Relaxed structures: Fm-3m Pd(100) on I-4 ZnIn2Te4(100)

10 cells of Pd(100) on 1 of ZnIn2Te4(100), with [01-3] along [010]; the film is strained by +0.5% and −0.1% in the plane and −0.2% along its normal. The learned potential PET-MAD placed the film on the substrate, for up to three pairs of terminations. DFT then relaxed up to 6 Å on each side of the interface, with the rest of the substrate held and the rest of the film rigid, and the same atoms of each slab alone.

The interface (In16Pd60Te32Zn8), relaxed in r2SCAN+rVV10:
116
Lattice="6.1529 0 0 0 12.3832 0 0 0 50.4" pbc="T T F"
Te 4.676 10.902 7.531
Te 1.627 7.568 7.597
In 0.036 9.179 9.102
Zn 2.68 6.663 9.69
In 3.502 11.873 9.745
Te 1.449 4.566 10.679
Te 4.843 1.67 10.809
Te 4.487 7.923 11.04
Te 1.483 10.669 11.136
Zn 0.001 0.03 12.473
In 3.058 3.113 12.468
In 6.142 6.186 12.472
Te 4.524 10.746 13.774
Te 1.766 7.829 13.911
Te 1.31 1.637 14.093
Te 4.705 4.555 14.23
In 3.076 0 15.54
Zn 3.076 6.192 15.54
In 0 9.287 15.54
Te 1.447 4.555 16.851
Te 4.843 1.637 16.988
Te 4.387 7.829 17.169
Te 1.629 10.746 17.306
Zn 0 0 18.617
In 3.076 3.096 18.617
In 0 6.192 18.617
Te 4.524 10.746 19.927
Te 1.766 7.829 20.064
Te 1.31 1.637 20.246
Te 4.705 4.555 20.383
In 3.076 0 21.693
Zn 3.076 6.192 21.693
In 0 9.287 21.693
Te 1.447 4.555 23.004
Te 4.843 1.637 23.141
Te 4.387 7.829 23.322
Te 1.629 10.746 23.459
Zn 0 0 24.77
In 3.076 3.096 24.77
In 0 6.192 24.77
Te 4.524 10.746 26.08
Te 1.766 7.829 26.217
Te 1.31 1.637 26.399
Te 4.705 4.555 26.536
Zn 3.386 6.466 27.743
In 2.363 11.709 27.705
In 0.316 9.698 27.814
Te 4.236 0.684 29.346
Te 1.927 4.816 29.314
Te 4.612 8.15 29.406
In 3.316 2.865 31.065
In 2.445 6.778 31.3
Zn 4.783 11.546 31.428
Te 5.308 5.465 31.525
Te 1.461 10.296 31.484
Te 0.395 1.792 31.558
Pd 4.441 1.101 33.15
Pd 3.247 4.795 33.141
Pd 5.615 9.724 33.078
Pd 4.465 7.309 33.161
Pd 1.995 8.504 33.224
Pd 3.23 11.011 33.244
Pd 0.744 12.198 33.168
Pd 2.089 2.356 33.347
Pd 5.708 3.562 33.251
Pd 0.836 6.063 33.319
Pd 2.642 0.453 35.206
Pd 0.159 1.678 35.195
Pd 3.871 2.943 35.241
Pd 1.43 4.204 35.236
Pd 5.079 5.413 35.21
Pd 2.633 6.682 35.195
Pd 0.136 7.929 35.205
Pd 3.875 9.126 35.159
Pd 1.359 10.382 35.173
Pd 5.065 11.593 35.173
Pd 0.779 6.059 37.149
Pd 2.008 8.528 37.142
Pd 3.233 10.98 37.145
Pd 4.479 1.069 37.155
Pd 2.01 2.313 37.151
Pd 5.717 3.562 37.162
Pd 3.246 4.806 37.168
Pd 4.465 7.287 37.157
Pd 5.694 9.763 37.153
Pd 0.783 12.222 37.152
Pd 2.627 0.467 39.086
Pd 0.166 1.705 39.086
Pd 3.857 2.943 39.086
Pd 1.396 4.182 39.086
Pd 5.088 5.42 39.086
Pd 2.627 6.658 39.086
Pd 0.166 7.897 39.086
Pd 3.857 9.135 39.086
Pd 1.396 10.373 39.086
Pd 5.088 11.612 39.086
Pd 4.473 1.085 41.012
Pd 2.012 2.324 41.012
Pd 5.704 3.562 41.012
Pd 3.243 4.8 41.012
Pd 0.781 6.039 41.012
Pd 4.473 7.277 41.012
Pd 2.012 8.515 41.012
Pd 5.704 9.754 41.012
Pd 3.243 10.992 41.012
Pd 0.781 12.23 41.012
Pd 2.628 0.466 42.925
Pd 0.167 1.704 42.925
Pd 3.858 2.942 42.925
Pd 1.397 4.181 42.925
Pd 5.089 5.419 42.925
Pd 2.628 6.657 42.925
Pd 0.167 7.896 42.925
Pd 3.858 9.134 42.925
Pd 1.397 10.372 42.925
Pd 5.089 11.611 42.925

The strained slab of Fm-3m Pd(100) alone (Pd60), relaxed in r2SCAN+rVV10:
60
Lattice="6.1529 0 0 0 12.3832 0 0 0 23.04" pbc="T T F"
Pd 4.463 1.077 6.72
Pd 2.003 2.313 6.72
Pd 5.692 3.55 6.72
Pd 3.229 4.791 6.718
Pd 0.767 6.031 6.717
Pd 4.463 7.265 6.72
Pd 2.002 8.509 6.721
Pd 5.689 9.743 6.721
Pd 3.231 10.989 6.716
Pd 0.766 12.22 6.72
Pd 2.614 0.455 8.633
Pd 0.152 1.695 8.634
Pd 3.842 2.934 8.635
Pd 1.382 4.173 8.633
Pd 5.074 5.408 8.634
Pd 2.614 6.648 8.632
Pd 0.153 7.885 8.633
Pd 3.845 9.124 8.634
Pd 1.383 10.363 8.633
Pd 5.073 11.6 8.634
Pd 4.458 1.074 10.56
Pd 1.996 2.31 10.558
Pd 5.689 3.551 10.56
Pd 3.225 4.788 10.56
Pd 0.766 6.027 10.56
Pd 4.458 7.264 10.561
Pd 1.998 8.504 10.559
Pd 5.689 9.741 10.559
Pd 3.227 10.981 10.561
Pd 0.765 12.218 10.559
Pd 2.611 0.453 12.485
Pd 0.149 1.691 12.485
Pd 3.841 2.929 12.485
Pd 1.38 4.168 12.485
Pd 5.072 5.406 12.485
Pd 2.611 6.644 12.485
Pd 0.149 7.883 12.485
Pd 3.841 9.121 12.485
Pd 1.38 10.359 12.485
Pd 5.072 11.598 12.485
Pd 4.457 1.071 14.41
Pd 1.996 2.31 14.41
Pd 5.688 3.548 14.41
Pd 3.226 4.786 14.41
Pd 0.765 6.024 14.41
Pd 4.457 7.263 14.41
Pd 1.996 8.501 14.41
Pd 5.688 9.739 14.41
Pd 3.226 10.978 14.41
Pd 0.765 12.216 14.41
Pd 2.612 0.452 16.324
Pd 0.15 1.69 16.324
Pd 3.842 2.928 16.324
Pd 1.381 4.167 16.324
Pd 5.073 5.405 16.324
Pd 2.612 6.643 16.324
Pd 0.15 7.881 16.324
Pd 3.842 9.12 16.324
Pd 1.381 10.358 16.324
Pd 5.073 11.596 16.324
